Relaxed surfaces of MoLa15O16Se4S8 (Pmm2)

Miller indices refer to the conventional cell with roughly a = 8.5 Å, b = 8.1 Å, c = 13.0 Å. A slab's termination, or an adsorbate's site, needn't be the most stable one. Unless it was free, the lattice is the bulk crystal's, which may come from another functional.

A (001) slab (30 La, 2 Mo, 32 O, 16 S and 8 Se atoms), relaxed in r2SCAN with the first 26 atoms held:
88
Lattice="11.8235 0 0 -0.5282 11.8117 0 0 0 29.0965" pbc="T T F"
La 5.912 0 12.329
La 8.736 2.953 12.261
La -0.264 5.906 12.329
La 2.56 8.859 12.261
La 2.824 2.953 12.414
La 8.471 8.859 12.414
S 8.107 0.728 14.313
S 6.541 2.225 14.313
S 10.93 3.681 14.313
S 9.364 5.177 14.313
S 1.931 6.634 14.313
S 0.365 8.131 14.313
S 4.754 9.586 14.313
S 3.189 11.083 14.313
Se 1.429 1.494 14.827
Se 4.219 4.412 14.827
Se 7.076 7.4 14.827
Se 9.866 10.317 14.827
La 10.375 1.385 16.371
La 4.282 1.558 16.386
La 1.365 4.348 16.386
La 7.096 4.521 16.371
La 4.199 7.291 16.371
La 9.93 7.464 16.386
La 7.013 10.254 16.386
La 0.92 10.426 16.371
S 5.141 0.737 7.941
S 0.507 5.169 7.941
S 10.788 6.643 7.941
S 6.154 11.074 7.941
Se 0 0 8.571
Se 5.648 5.906 8.571
La 3.007 0.049 9.938
La 5.733 2.9 9.938
La -0.085 3.006 9.938
La 2.641 5.857 9.938
La 8.654 5.955 9.938
La 11.381 8.806 9.938
La 5.562 8.912 9.938
La 8.288 11.763 9.938
O 7.336 1.49 10.907
O 10.135 4.416 10.907
O 1.16 7.395 10.907
O 3.959 10.322 10.907
O 1.457 1.523 11.016
O 4.191 4.383 11.016
O 7.104 7.429 11.016
O 9.839 10.289 11.016
Mo 0 0 11.127
O 10.289 1.467 11.076
O 7.182 4.439 11.076
Mo 5.648 5.906 11.127
O 4.113 7.373 11.076
O 1.006 10.344 11.076
O 4.344 1.499 11.226
O 1.303 4.407 11.226
O 9.992 7.405 11.226
O 6.951 10.313 11.226
O 8.736 2.953 17.215
O 2.56 8.859 17.215
O 5.912 0 17.454
O -0.264 5.906 17.454
O 2.938 0.027 17.644
O -0.104 2.936 17.644
O 2.824 2.953 17.594
O 5.752 2.97 17.644
O 2.71 5.879 17.644
O 8.585 5.933 17.644
O 5.544 8.842 17.644
O 8.471 8.859 17.594
O 11.399 8.876 17.644
O 8.357 11.784 17.644
O 0 0 17.719
O 5.648 5.906 17.719
La 7.386 1.542 18.614
La 10.085 4.364 18.614
La 1.21 7.448 18.614
La 3.909 10.27 18.614
La 1.459 1.526 18.827
La 4.188 4.38 18.827
La 7.107 7.432 18.827
La 9.836 10.286 18.827
S 9.498 2.224 20.523
S 7.974 3.682 20.523
S 3.322 8.13 20.523
S 1.798 9.587 20.523
Se 2.824 2.953 20.939
Se 8.471 8.859 20.939

A (101) slab (60 La, 4 Mo, 64 O, 32 S and 16 Se atoms, net moment 2 μB), relaxed in r2SCAN with the first 80 atoms held:
176
Lattice="16.3431 0 0 -8.1716 15.4907 0 0 0 29.9006" pbc="T T F"
O 0 1.79 12.17
O 4.086 1.81 12.183
O 8.172 1.79 12.17
O 12.257 1.81 12.183
O -2.063 9.779 12.331
O 2.063 9.779 12.331
O 6.108 9.779 12.331
O 10.235 9.779 12.331
Mo 0 9.809 12.351
Mo 8.172 9.809 12.351
La 2.035 2.865 12.88
La 6.136 2.865 12.88
La 10.207 2.865 12.88
La 14.308 2.865 12.88
La -4.086 10.819 13.019
La 4.086 10.819 13.019
S 4.086 5.225 13.148
S 12.257 5.225 13.148
S 0 5.238 13.164
S 8.172 5.238 13.164
La -2.106 7.613 13.426
La 2.106 7.613 13.426
La 6.066 7.613 13.426
La 10.277 7.613 13.426
La -4.086 15.245 13.526
La 0 15.225 13.529
La 4.086 15.245 13.526
La 8.172 15.225 13.529
O 0 8.643 14.092
O 8.172 8.643 14.092
O 2.039 0.895 14.196
O 6.132 0.895 14.196
O 10.211 0.895 14.196
O 14.304 0.895 14.196
O -4.086 8.71 14.169
O 4.086 8.71 14.169
Se -6.104 12.831 14.349
Se -2.067 12.831 14.349
Se 2.067 12.831 14.349
Se 6.104 12.831 14.349
S 4.086 4.035 14.947
S 12.257 4.035 14.947
S 0 4.055 14.953
S 8.172 4.055 14.953
O -2.054 7.249 15.78
O 2.054 7.249 15.78
O 6.117 7.249 15.78
O 10.226 7.249 15.78
O -4.086 15.245 15.946
O 4.086 15.245 15.946
O 0 15.258 15.955
O 8.172 15.258 15.955
La 0 8.334 16.497
La 8.172 8.334 16.497
La -4.086 8.391 16.535
La 4.086 8.391 16.535
La 2.062 0.669 16.551
La 6.11 0.669 16.551
La 10.233 0.669 16.551
La 14.281 0.669 16.551
S -2.042 10.643 16.726
S 2.042 10.643 16.726
S 6.129 10.643 16.726
S 10.214 10.643 16.726
La -4.086 13.019 16.893
La 0 13.014 16.873
La 4.086 13.019 16.893
La 8.172 13.014 16.873
La -2.106 5.225 17.036
La 2.106 5.225 17.036
La 6.066 5.225 17.036
La 10.277 5.225 17.036
O 0 6.241 17.724
O 8.172 6.241 17.724
O -6.132 14.081 17.68
O -2.039 14.081 17.68
O 2.039 14.081 17.68
O 6.132 14.081 17.68
O 4.086 6.339 17.755
O 12.257 6.339 17.755
S -4.087 8.198 8.333
S 4.087 8.198 8.333
O 4.086 4.282 8.804
O 12.257 4.282 8.804
O 0 4.441 8.875
O 8.172 4.441 8.876
O -6.116 12.108 8.96
O -2.055 12.107 8.96
O 2.055 12.107 8.96
O 6.116 12.108 8.96
La -2.106 5.255 9.399
La 2.106 5.255 9.399
La 6.066 5.256 9.399
La 10.277 5.256 9.399
S -6.142 15.479 9.361
S -2.029 15.479 9.361
S 2.029 15.479 9.361
S 6.142 15.479 9.361
La -4.086 13.168 9.524
La 4.086 13.168 9.524
La 0 13.088 9.611
La 8.172 13.089 9.611
La 0 2.143 9.83
La 4.086 2.081 9.837
La 8.172 2.143 9.83
La 12.257 2.081 9.837
La -2.148 10.017 9.891
La 2.148 10.017 9.891
La 6.024 10.018 9.891
La 10.319 10.018 9.891
O 2.046 3.257 10.521
O 6.126 3.258 10.521
O 10.217 3.258 10.521
O 14.298 3.257 10.521
O 0 10.946 10.597
O 8.172 10.946 10.596
Se 0 7.692 10.744
Se 8.172 7.692 10.743
O -4.086 11.044 10.658
O 4.086 11.044 10.658
Se 4.084 7.193 10.921
Se 12.259 7.193 10.921
S -6.093 13.655 12.095
S -2.079 13.655 12.095
S 2.079 13.655 12.095
S 6.093 13.655 12.095
Se 4.086 2.773 17.838
Se 12.257 2.773 17.838
Se 0 2.969 17.922
Se 8.172 2.968 17.923
S -2.066 8.859 19.072
S 2.066 8.859 19.072
S 6.105 8.859 19.072
S 10.238 8.859 19.072
O 0 12.652 19.223
O 8.172 12.652 19.223
O -4.086 12.676 19.266
O 4.086 12.676 19.266
O -1.983 5.025 19.431
O 1.983 5.025 19.431
O 6.188 5.025 19.431
O 10.155 5.025 19.431
Mo 0 5.082 19.516
Mo 8.172 5.082 19.517
S 0 0.634 20.009
S 8.172 0.634 20.009
La -6.138 13.719 20.043
La -2.034 13.718 20.043
La 2.034 13.718 20.043
La 6.138 13.719 20.043
La 4.086 6.112 20.117
La 12.257 6.112 20.117
La 2.206 2.787 20.495
La 5.965 2.787 20.495
La 10.378 2.787 20.495
La 14.137 2.787 20.495
La -4.086 10.642 20.519
La 4.086 10.642 20.519
La 0 10.653 20.508
La 8.172 10.653 20.508
S 4.086 0.509 20.653
S 12.257 0.509 20.653
O 0 3.872 20.981
O 8.172 3.872 20.981
O -6.127 11.635 21.036
O -2.045 11.635 21.036
O 2.045 11.635 21.036
O 6.127 11.635 21.036
O 4.086 3.928 21.088
O 12.257 3.928 21.088
Se -1.955 8.043 21.21
Se 1.955 8.043 21.21
Se 6.216 8.043 21.211
Se 10.127 8.043 21.211
S 0 15.089 21.849
S 8.172 15.09 21.849

A (102) slab (60 La, 4 Mo, 64 O, 32 S and 16 Se atoms), relaxed in r2SCAN with the first 80 atoms held:
176
Lattice="16.3431 0 0 0 21.4248 0 0 0 24.9809" pbc="T T F"
O 2.063 20.704 10.63
O 6.108 20.704 10.63
O 10.235 20.704 10.63
O 14.28 20.704 10.63
O 4.086 10.047 10.704
O 12.257 10.047 10.704
O 0 10.057 10.716
O 8.172 10.057 10.716
Mo 0 20.725 10.658
Mo 8.172 20.725 10.658
La 0 7.634 10.835
La 8.172 7.634 10.835
La 4.086 7.632 10.856
La 12.257 7.632 10.856
La 2.106 18.296 10.941
La 6.066 18.296 10.941
La 10.277 18.296 10.941
La 14.237 18.296 10.941
S 2.042 3.72 11.215
S 6.129 3.72 11.215
S 10.214 3.72 11.215
S 14.301 3.72 11.215
S 0 14.433 11.198
S 4.086 14.416 11.186
S 8.172 14.433 11.198
S 12.257 14.416 11.186
La 4.086 0.031 11.624
La 12.257 0.031 11.624
La 2.062 10.709 11.579
La 6.11 10.709 11.579
La 10.233 10.709 11.579
La 14.281 10.709 11.579
O 0 19.046 11.912
O 8.172 19.046 11.912
O 2.039 8.372 11.952
O 6.132 8.372 11.952
O 10.211 8.372 11.952
O 14.304 8.372 11.952
O 4.086 19.084 12.008
O 12.257 19.084 12.008
O 0 6.407 12.973
O 4.086 6.421 12.992
O 8.172 6.407 12.973
O 12.257 6.421 12.992
O 2.054 17.17 13.04
O 6.117 17.17 13.04
O 10.226 17.17 13.04
O 14.289 17.17 13.04
Se 2.067 1.485 13.548
Se 6.104 1.485 13.548
Se 10.239 1.485 13.548
Se 14.276 1.485 13.548
Se 4.086 12.191 13.54
Se 12.257 12.191 13.54
La 0 4.015 13.571
La 4.086 4.036 13.575
La 8.172 4.015 13.571
La 12.257 4.036 13.575
La 2.106 14.843 13.552
La 6.066 14.843 13.552
La 10.277 14.843 13.552
La 14.237 14.843 13.552
Se 0 12.329 13.721
Se 8.172 12.329 13.721
La 2.035 7.184 14.001
La 6.136 7.184 14.001
La 10.207 7.184 14.001
La 14.308 7.184 14.001
La 0 17.954 14.078
La 4.086 17.996 14.133
La 8.172 17.954 14.078
La 12.257 17.996 14.133
O 0 15.573 14.538
O 8.172 15.573 14.538
O 2.039 4.888 14.586
O 6.132 4.888 14.586
O 10.211 4.888 14.586
O 14.304 4.888 14.586
O 4.086 15.654 14.6
O 12.257 15.654 14.6
O 2.067 2.461 8.021
O 6.104 2.461 8.021
O 10.239 2.461 8.021
O 14.276 2.461 8.021
O 0 13.125 7.981
O 4.086 13.126 7.978
O 8.172 13.125 7.981
O 12.257 13.126 7.978
Se 2.043 8.489 8.44
Se 6.128 8.489 8.44
Se 10.215 8.489 8.44
Se 14.3 8.489 8.44
Se 4.086 19.168 8.361
Se 12.257 19.168 8.361
La 2.137 0.137 8.46
La 6.035 0.137 8.46
La 10.308 0.137 8.46
La 14.206 0.137 8.46
La 0 10.768 8.503
La 4.086 10.768 8.486
La 8.172 10.768 8.503
La 12.257 10.768 8.486
Se 0 19.244 8.587
Se 8.172 19.244 8.587
La 2.042 13.913 8.809
La 6.13 13.913 8.809
La 10.213 13.913 8.809
La 14.301 13.913 8.809
La 0 3.188 8.907
La 8.172 3.188 8.907
La 4.086 3.293 8.879
La 12.257 3.293 8.879
O 0 0.946 9.384
O 8.172 0.946 9.384
O 4.086 1.055 9.501
O 12.257 1.055 9.501
O 2.048 11.737 9.492
O 6.124 11.737 9.492
O 10.22 11.737 9.492
O 14.295 11.737 9.492
S 2.035 5.416 9.89
S 6.136 5.416 9.89
S 10.207 5.416 9.89
S 14.308 5.416 9.89
S 0 16.102 9.875
S 4.086 16.106 9.853
S 8.172 16.102 9.875
S 12.257 16.106 9.853
S 4.086 9.287 15.153
S 12.257 9.287 15.153
S 2.062 19.997 15.238
S 6.109 19.997 15.238
S 10.234 19.997 15.238
S 14.281 19.997 15.238
S 0 9.019 15.557
S 8.172 9.019 15.557
Mo 0 13.864 15.74
Mo 8.172 13.864 15.74
O 0 3.321 15.878
O 8.172 3.321 15.878
O 4.086 3.376 15.944
O 12.257 3.376 15.944
O 2.054 13.926 15.881
O 6.118 13.926 15.881
O 10.225 13.926 15.881
O 14.29 13.926 15.881
La 0 0.91 15.961
La 4.086 0.945 16.009
La 8.172 0.91 15.961
La 12.257 0.945 16.009
La 2.121 11.489 16.122
La 6.051 11.489 16.122
La 10.292 11.489 16.122
La 14.223 11.489 16.122
S 4.086 7.527 16.346
S 12.257 7.527 16.346
S 0 7.072 16.408
S 8.172 7.072 16.408
S 2.023 18.185 16.352
S 6.149 18.185 16.352
S 10.194 18.185 16.352
S 14.32 18.185 16.352
La 2.024 3.975 16.662
La 6.148 3.975 16.662
La 10.195 3.975 16.662
La 14.319 3.975 16.662
La 4.086 14.623 16.654
La 12.257 14.623 16.654
O 0 12.18 16.924
O 8.172 12.18 16.924
O 2.029 1.708 16.974
O 6.143 1.708 16.974
O 10.2 1.708 16.974
O 14.315 1.708 16.974
O 4.086 12.301 17.061
O 12.257 12.301 17.061

A (011) slab (60 La, 4 Mo, 64 O, 32 S and 16 Se atoms), relaxed in r2SCAN with the first 68 atoms held:
176
Lattice="17.0903 0 0 8.5452 15.2878 0 0 0 29.0179" pbc="T T F"
O 8.545 6.711 11.995
O 17.09 6.711 11.995
Mo 8.545 14.307 11.964
O 10.64 14.297 11.958
O 14.995 14.297 11.958
Mo 17.09 14.307 11.964
O 19.186 14.297 11.958
O 23.54 14.297 11.958
Se 8.545 3.187 12.154
Se 17.09 3.187 12.154
La 12.818 15.201 12.529
La 21.363 15.201 12.529
La 10.653 12.135 13.082
La 14.982 12.135 13.082
La 19.198 12.135 13.082
La 23.527 12.135 13.082
S 5.351 9.264 13.609
S 11.739 9.264 13.609
S 13.896 9.264 13.609
S 20.285 9.264 13.609
O 12.818 13.003 13.57
O 21.363 13.003 13.57
O 6.456 5.606 13.717
O 10.634 5.606 13.717
O 15.002 5.606 13.717
O 19.179 5.606 13.717
O 8.545 13.174 13.689
O 17.09 13.174 13.689
Se 8.545 9.716 13.895
Se 17.09 9.716 13.895
La 4.273 6.379 14.21
La 12.818 6.379 14.21
La 8.545 6.557 14.292
La 17.09 6.557 14.292
La 2.004 3.387 14.726
La 6.541 3.387 14.726
La 10.549 3.387 14.726
La 15.086 3.387 14.726
O 4.273 4.202 15.242
O 12.818 4.202 15.242
S 3.19 0.555 15.352
S 5.356 0.555 15.352
S 11.735 0.555 15.352
S 13.901 0.555 15.352
O 8.545 4.541 15.456
O 17.09 4.541 15.456
O 10.668 12.197 15.464
O 14.967 12.197 15.464
O 19.213 12.197 15.464
O 23.512 12.197 15.464
Se 8.545 0.977 15.648
Se 17.09 0.977 15.648
La 12.818 13.075 16.019
La 21.363 13.075 16.019
La 8.545 13.147 16.065
La 17.09 13.147 16.065
La 6.437 10.018 16.429
La 10.653 10.018 16.429
La 14.982 10.018 16.429
La 19.198 10.018 16.429
O 12.818 10.831 17.004
O 21.363 10.831 17.004
S 5.345 7.096 17.072
S 11.745 7.096 17.072
S 13.89 7.096 17.072
S 20.291 7.096 17.072
O 8.545 11.012 17.108
O 17.09 11.012 17.108
La 6.49 7.565 8.071
La 10.6 7.565 8.071
La 15.035 7.565 8.071
La 19.146 7.565 8.071
O 12.818 8.2 8.4
O 21.363 8.2 8.4
O 8.545 8.593 8.411
O 17.09 8.593 8.411
S 3.204 4.834 8.463
S 5.341 4.834 8.463
S 11.749 4.834 8.463
S 13.886 4.834 8.463
O 2.099 1.218 8.659
O 6.447 1.218 8.659
O 10.644 1.218 8.659
O 14.992 1.218 8.659
Se 8.545 5.275 8.682
Se 17.09 5.275 8.682
La 4.273 2.1 9.113
La 12.818 2.1 9.113
La 8.545 2.146 9.241
La 17.09 2.146 9.241
La 10.676 14.365 9.609
La 14.959 14.365 9.609
La 19.222 14.365 9.609
La 23.504 14.365 9.609
O 8.545 0.028 10.134
O 17.09 0.028 10.134
S 11.75 11.468 10.125
S 13.886 11.468 10.125
S 20.295 11.468 10.125
S 22.431 11.468 10.125
O 12.818 15.152 10.075
O 21.363 15.152 10.075
O 6.472 7.798 10.288
O 10.618 7.798 10.288
O 15.017 7.798 10.288
O 19.163 7.798 10.288
Se 8.545 12.164 10.503
Se 17.09 12.164 10.503
La 12.818 8.641 10.773
La 21.363 8.641 10.773
La 8.545 8.769 10.835
La 17.09 8.769 10.835
La 6.517 5.548 11.341
La 10.573 5.548 11.341
La 15.062 5.548 11.341
La 19.118 5.548 11.341
S 3.197 2.7 11.829
S 5.348 2.7 11.829
S 11.743 2.7 11.829
S 13.893 2.7 11.829
O 4.273 6.416 11.789
O 12.818 6.416 11.789
O 2.093 3.406 17.116
O 6.452 3.406 17.116
O 10.638 3.406 17.116
O 14.997 3.406 17.116
Se 8.545 7.704 17.421
Se 17.09 7.704 17.421
La 4.273 4.202 17.645
La 12.818 4.202 17.645
La 8.545 4.343 17.779
La 17.09 4.343 17.779
La 1.997 1.125 18.27
La 6.548 1.125 18.27
La 10.542 1.125 18.27
La 15.093 1.125 18.27
O 4.273 2.027 18.731
O 12.818 2.027 18.731
Mo 8.545 9.86 18.832
Mo 17.09 9.86 18.832
S 11.739 13.582 18.77
S 13.896 13.582 18.77
S 20.284 13.582 18.77
S 22.442 13.582 18.77
O 8.545 2.337 18.895
O 17.09 2.337 18.895
O 6.45 9.896 18.861
O 10.641 9.896 18.861
O 14.995 9.896 18.861
O 19.186 9.896 18.861
Se 8.545 14.2 18.92
Se 17.09 14.2 18.92
La 12.818 10.808 19.348
La 21.363 10.808 19.348
La 6.433 7.761 20.022
La 10.657 7.761 20.022
La 14.978 7.761 20.022
La 19.202 7.761 20.022
S 3.197 4.97 20.437
S 5.348 4.97 20.437
S 11.742 4.97 20.437
S 13.893 4.97 20.437
O 12.818 8.664 20.387
O 21.363 8.664 20.387
O 8.545 8.752 20.528
O 17.09 8.752 20.528
O 2.103 1.584 20.675
O 6.443 1.584 20.675
O 10.648 1.584 20.675
O 14.988 1.584 20.675
Se 8.545 5.393 20.718
Se 17.09 5.393 20.718
La 4.273 2.27 20.944
La 12.818 2.27 20.944
La 8.545 2.338 21.098
La 17.09 2.338 21.098
